Relaxed structures from a DFT study of HfO2 (P21/c); baddeleyite structure, axes a < b < c, β = 100°, in shear on (101) along [010]

They can include metastable forms, forms that only their symmetry keeps from distorting, and reference structures, such as a clean host or a free molecule. Many lattices were held, and may come from another functional.

The crystal (HfO2), relaxed in r2SCAN with its shear strain held at 1.4% and its other strains free:
{"group": "P-1", "cell": {"a": 5.109, "b": 5.18, "c": 5.282, "alpha": 90.61, "beta": 99.51, "gamma": 90.43}, "sites": [["Hf", "2i", 0.2753, 0.9575, 0.2076], ["Hf", "2i", 0.2777, 0.5412, 0.708], ["O", "2i", 0.0707, 0.8357, 0.8418], ["O", "2i", 0.0713, 0.6642, 0.3429], ["O", "2i", 0.4474, 0.2422, 0.4798], ["O", "2i", 0.4483, 0.258, 0.9793]]}

The crystal (HfO2), relaxed in r2SCAN with its shear strain held at 3.5% and its other strains free:
{"group": "P-1", "cell": {"a": 5.112, "b": 5.178, "c": 5.29, "alpha": 91.51, "beta": 99.47, "gamma": 91.08}, "sites": [["Hf", "2i", 0.2733, 0.9565, 0.2072], ["Hf", "2i", 0.2794, 0.5403, 0.7082], ["O", "2i", 0.0698, 0.8344, 0.8421], ["O", "2i", 0.071, 0.6654, 0.3447], ["O", "2i", 0.4469, 0.2426, 0.4794], ["O", "2i", 0.4494, 0.2577, 0.9783]]}

The crystal (HfO2), relaxed in r2SCAN with its shear strain held at 7% and its other strains free:
{"group": "P-1", "cell": {"a": 5.122, "b": 5.173, "c": 5.315, "alpha": 93.01, "beta": 99.37, "gamma": 92.16}, "sites": [["Hf", "2i", 0.2693, 0.955, 0.2063], ["Hf", "2i", 0.2818, 0.5387, 0.7084], ["O", "2i", 0.067, 0.8295, 0.8443], ["O", "2i", 0.0696, 0.6703, 0.3501], ["O", "2i", 0.4465, 0.2438, 0.4777], ["O", "2i", 0.4518, 0.257, 0.9756]]}

The crystal (HfO2), relaxed in r2SCAN with its shear strain held at 10.5% and its other strains free:
{"group": "P-1", "cell": {"a": 5.136, "b": 5.164, "c": 5.356, "alpha": 94.47, "beta": 99.16, "gamma": 93.24}, "sites": [["Hf", "2i", 0.2644, 0.9538, 0.2054], ["Hf", "2i", 0.2836, 0.5372, 0.7087], ["O", "2i", 0.062, 0.8212, 0.8487], ["O", "2i", 0.067, 0.6789, 0.3586], ["O", "2i", 0.4464, 0.2457, 0.4748], ["O", "2i", 0.4555, 0.2558, 0.9717]]}

The crystal (HfO2), relaxed in r2SCAN with its shear strain held at 14% and its other strains free:
{"group": "P-1", "cell": {"a": 5.143, "b": 5.158, "c": 5.407, "alpha": 95.9, "beta": 98.5, "gamma": 94.33}, "sites": [["Hf", "2i", 0.2575, 0.9537, 0.2043], ["Hf", "2i", 0.2857, 0.535, 0.7101], ["O", "2i", 0.0574, 0.8128, 0.8531], ["O", "2i", 0.0649, 0.6875, 0.3671], ["O", "2i", 0.4455, 0.2484, 0.4688], ["O", "2i", 0.4604, 0.2548, 0.9655]]}

The crystal (HfO2), relaxed in r2SCAN with its shear strain held at 17.5% and its other strains free:
{"group": "P-1", "cell": {"a": 5.136, "b": 5.159, "c": 5.484, "alpha": 97.37, "beta": 96.75, "gamma": 95.33}, "sites": [["Hf", "2i", 0.2464, 0.9571, 0.2025], ["Hf", "2i", 0.2894, 0.5278, 0.7156], ["O", "2i", 0.0562, 0.804, 0.8577], ["O", "2i", 0.0615, 0.6977, 0.3735], ["O", "2i", 0.4428, 0.2527, 0.4562], ["O", "2i", 0.4662, 0.2544, 0.9548]]}

The crystal (HfO2), relaxed in r2SCAN with its shear strain held at 15.75% and its other strains free:
{"group": "P-1", "cell": {"a": 5.143, "b": 5.158, "c": 5.439, "alpha": 96.62, "beta": 97.86, "gamma": 94.85}, "sites": [["Hf", "2i", 0.2529, 0.9545, 0.2035], ["Hf", "2i", 0.2871, 0.5325, 0.7119], ["O", "2i", 0.0564, 0.8091, 0.8548], ["O", "2i", 0.064, 0.6917, 0.3705], ["O", "2i", 0.4442, 0.2502, 0.4638], ["O", "2i", 0.4631, 0.2546, 0.9611]]}

The crystal (HfO2), relaxed in r2SCAN with its shear strain held at 16.52% and its other strains free:
{"group": "P-1", "cell": {"a": 5.142, "b": 5.158, "c": 5.455, "alpha": 96.93, "beta": 97.46, "gamma": 95.09}, "sites": [["Hf", "2i", 0.2505, 0.9554, 0.203], ["Hf", "2i", 0.2879, 0.5311, 0.713], ["O", "2i", 0.0561, 0.8073, 0.8558], ["O", "2i", 0.0634, 0.6939, 0.3719], ["O", "2i", 0.4436, 0.2511, 0.4612], ["O", "2i", 0.4644, 0.2545, 0.959]]}

The crystal (HfO2), relaxed in PBEsol with its shear strain held at 1.4% and its other strains free:
{"group": "P-1", "cell": {"a": 5.096, "b": 5.178, "c": 5.266, "alpha": 90.61, "beta": 99.64, "gamma": 90.43}, "sites": [["Hf", "2i", 0.2761, 0.9565, 0.2077], ["Hf", "2i", 0.2785, 0.5422, 0.708], ["O", "2i", 0.0714, 0.8381, 0.8397], ["O", "2i", 0.072, 0.6617, 0.3408], ["O", "2i", 0.4468, 0.2418, 0.4809], ["O", "2i", 0.4475, 0.2583, 0.9804]]}

The crystal (HfO2), relaxed in PBEsol with its shear strain held at 3.5% and its other strains free:
{"group": "P-1", "cell": {"a": 5.099, "b": 5.177, "c": 5.272, "alpha": 91.52, "beta": 99.61, "gamma": 91.07}, "sites": [["Hf", "2i", 0.2741, 0.9555, 0.2073], ["Hf", "2i", 0.2802, 0.5412, 0.7081], ["O", "2i", 0.0707, 0.8371, 0.8395], ["O", "2i", 0.0719, 0.6624, 0.3423], ["O", "2i", 0.4465, 0.242, 0.4808], ["O", "2i", 0.4484, 0.2581, 0.9794]]}

The crystal (HfO2), relaxed in PBEsol with its shear strain held at 7% and its other strains free:
{"group": "P-1", "cell": {"a": 5.11, "b": 5.171, "c": 5.297, "alpha": 93.03, "beta": 99.56, "gamma": 92.13}, "sites": [["Hf", "2i", 0.2702, 0.9538, 0.2064], ["Hf", "2i", 0.2825, 0.5397, 0.7082], ["O", "2i", 0.0675, 0.8321, 0.8417], ["O", "2i", 0.0704, 0.6674, 0.3478], ["O", "2i", 0.4465, 0.2431, 0.4795], ["O", "2i", 0.4507, 0.2573, 0.9768]]}

The crystal (HfO2), relaxed in PBEsol with its shear strain held at 10.5% and its other strains free:
{"group": "P-1", "cell": {"a": 5.126, "b": 5.162, "c": 5.337, "alpha": 94.51, "beta": 99.43, "gamma": 93.19}, "sites": [["Hf", "2i", 0.2656, 0.9522, 0.2055], ["Hf", "2i", 0.2843, 0.5384, 0.7083], ["O", "2i", 0.0627, 0.8243, 0.8457], ["O", "2i", 0.0679, 0.6755, 0.356], ["O", "2i", 0.4469, 0.2449, 0.4773], ["O", "2i", 0.4541, 0.256, 0.9731]]}

The crystal (HfO2), relaxed in PBEsol with its shear strain held at 14% and its other strains free:
{"group": "P-1", "cell": {"a": 5.137, "b": 5.156, "c": 5.386, "alpha": 95.96, "beta": 98.98, "gamma": 94.26}, "sites": [["Hf", "2i", 0.2594, 0.9514, 0.2047], ["Hf", "2i", 0.2862, 0.5369, 0.709], ["O", "2i", 0.0575, 0.8157, 0.8501], ["O", "2i", 0.0655, 0.6846, 0.3652], ["O", "2i", 0.4469, 0.2473, 0.4728], ["O", "2i", 0.459, 0.2549, 0.9677]]}

The crystal (HfO2), relaxed in PBEsol with its shear strain held at 18.37% and its other strains free:
{"group": "P-1", "cell": {"a": 5.134, "b": 5.158, "c": 5.474, "alpha": 97.8, "beta": 97.35, "gamma": 95.5}, "sites": [["Hf", "2i", 0.2468, 0.9534, 0.2033], ["Hf", "2i", 0.2903, 0.5308, 0.7142], ["O", "2i", 0.0548, 0.8057, 0.8552], ["O", "2i", 0.0624, 0.6956, 0.3744], ["O", "2i", 0.4442, 0.2518, 0.4598], ["O", "2i", 0.4664, 0.2545, 0.9559]]}

The crystal (HfO2), relaxed in PBEsol with its shear strain held at 17.5% and its other strains free:
{"group": "P-1", "cell": {"a": 5.137, "b": 5.156, "c": 5.452, "alpha": 97.41, "beta": 97.8, "gamma": 95.28}, "sites": [["Hf", "2i", 0.25, 0.9527, 0.2036], ["Hf", "2i", 0.2891, 0.5327, 0.7125], ["O", "2i", 0.0546, 0.8076, 0.8541], ["O", "2i", 0.0633, 0.6933, 0.373], ["O", "2i", 0.445, 0.2507, 0.4634], ["O", "2i", 0.4648, 0.2544, 0.959]]}

The crystal (HfO2), relaxed in RPBE with its shear strain held at 1.4% and its other strains free:
{"group": "P-1", "cell": {"a": 5.199, "b": 5.238, "c": 5.394, "alpha": 90.63, "beta": 99.73, "gamma": 90.41}, "sites": [["Hf", "2i", 0.2737, 0.9558, 0.2081], ["Hf", "2i", 0.2764, 0.5428, 0.7084], ["O", "2i", 0.0653, 0.8256, 0.8509], ["O", "2i", 0.0658, 0.6745, 0.3521], ["O", "2i", 0.4498, 0.2433, 0.4749], ["O", "2i", 0.4513, 0.2571, 0.9746]]}

The crystal (HfO2), relaxed in RPBE with its shear strain held at 3.5% and its other strains free:
{"group": "P-1", "cell": {"a": 5.201, "b": 5.238, "c": 5.4, "alpha": 91.56, "beta": 99.68, "gamma": 91.03}, "sites": [["Hf", "2i", 0.2712, 0.9547, 0.2077], ["Hf", "2i", 0.2784, 0.5417, 0.7086], ["O", "2i", 0.0648, 0.825, 0.8505], ["O", "2i", 0.0658, 0.6751, 0.3533], ["O", "2i", 0.4489, 0.2438, 0.4745], ["O", "2i", 0.4528, 0.2572, 0.9736]]}

The crystal (HfO2), relaxed in RPBE with its shear strain held at 7% and its other strains free:
{"group": "P-1", "cell": {"a": 5.206, "b": 5.238, "c": 5.424, "alpha": 93.12, "beta": 99.48, "gamma": 92.05}, "sites": [["Hf", "2i", 0.2663, 0.9529, 0.2073], ["Hf", "2i", 0.2814, 0.54, 0.7092], ["O", "2i", 0.0633, 0.8223, 0.8512], ["O", "2i", 0.0652, 0.6781, 0.357], ["O", "2i", 0.4476, 0.2451, 0.4718], ["O", "2i", 0.456, 0.2572, 0.9701]]}

The crystal (HfO2), relaxed in RPBE with its shear strain held at 10.5% and its other strains free:
{"group": "P-1", "cell": {"a": 5.213, "b": 5.239, "c": 5.467, "alpha": 94.72, "beta": 99.08, "gamma": 92.99}, "sites": [["Hf", "2i", 0.2594, 0.9512, 0.2071], ["Hf", "2i", 0.2846, 0.538, 0.7105], ["O", "2i", 0.0606, 0.817, 0.8538], ["O", "2i", 0.0631, 0.6839, 0.363], ["O", "2i", 0.4463, 0.2474, 0.4661], ["O", "2i", 0.461, 0.2571, 0.9639]]}

The crystal (HfO2), relaxed in RPBE with its shear strain held at 14% and its other strains free:
{"group": "P-1", "cell": {"a": 5.214, "b": 5.247, "c": 5.545, "alpha": 96.54, "beta": 98.2, "gamma": 93.67}, "sites": [["Hf", "2i", 0.2478, 0.9502, 0.2079], ["Hf", "2i", 0.2897, 0.5337, 0.7148], ["O", "2i", 0.0585, 0.6914, 0.369], ["O", "2i", 0.0599, 0.8109, 0.8575], ["O", "2i", 0.4439, 0.2512, 0.4539], ["O", "2i", 0.4683, 0.2581, 0.9515]]}

The crystal (HfO2), relaxed in RPBE with its shear strain held at 12.25% and its other strains free:
{"group": "P-1", "cell": {"a": 5.214, "b": 5.241, "c": 5.498, "alpha": 95.56, "beta": 98.75, "gamma": 93.41}, "sites": [["Hf", "2i", 0.2548, 0.9506, 0.2072], ["Hf", "2i", 0.2866, 0.5364, 0.712], ["O", "2i", 0.0598, 0.8144, 0.8551], ["O", "2i", 0.0617, 0.687, 0.3658], ["O", "2i", 0.4453, 0.249, 0.4615], ["O", "2i", 0.464, 0.2574, 0.9591]]}

The crystal (HfO2), relaxed in RPBE with its shear strain held at 13.27% and its other strains free:
{"group": "P-1", "cell": {"a": 5.215, "b": 5.246, "c": 5.525, "alpha": 96.2, "beta": 98.59, "gamma": 93.5}, "sites": [["Hf", "2i", 0.2507, 0.9494, 0.2082], ["Hf", "2i", 0.2885, 0.5355, 0.7135], ["O", "2i", 0.0596, 0.6893, 0.3678], ["O", "2i", 0.0596, 0.8124, 0.8565], ["O", "2i", 0.445, 0.25, 0.4573], ["O", "2i", 0.4668, 0.258, 0.9543]]}
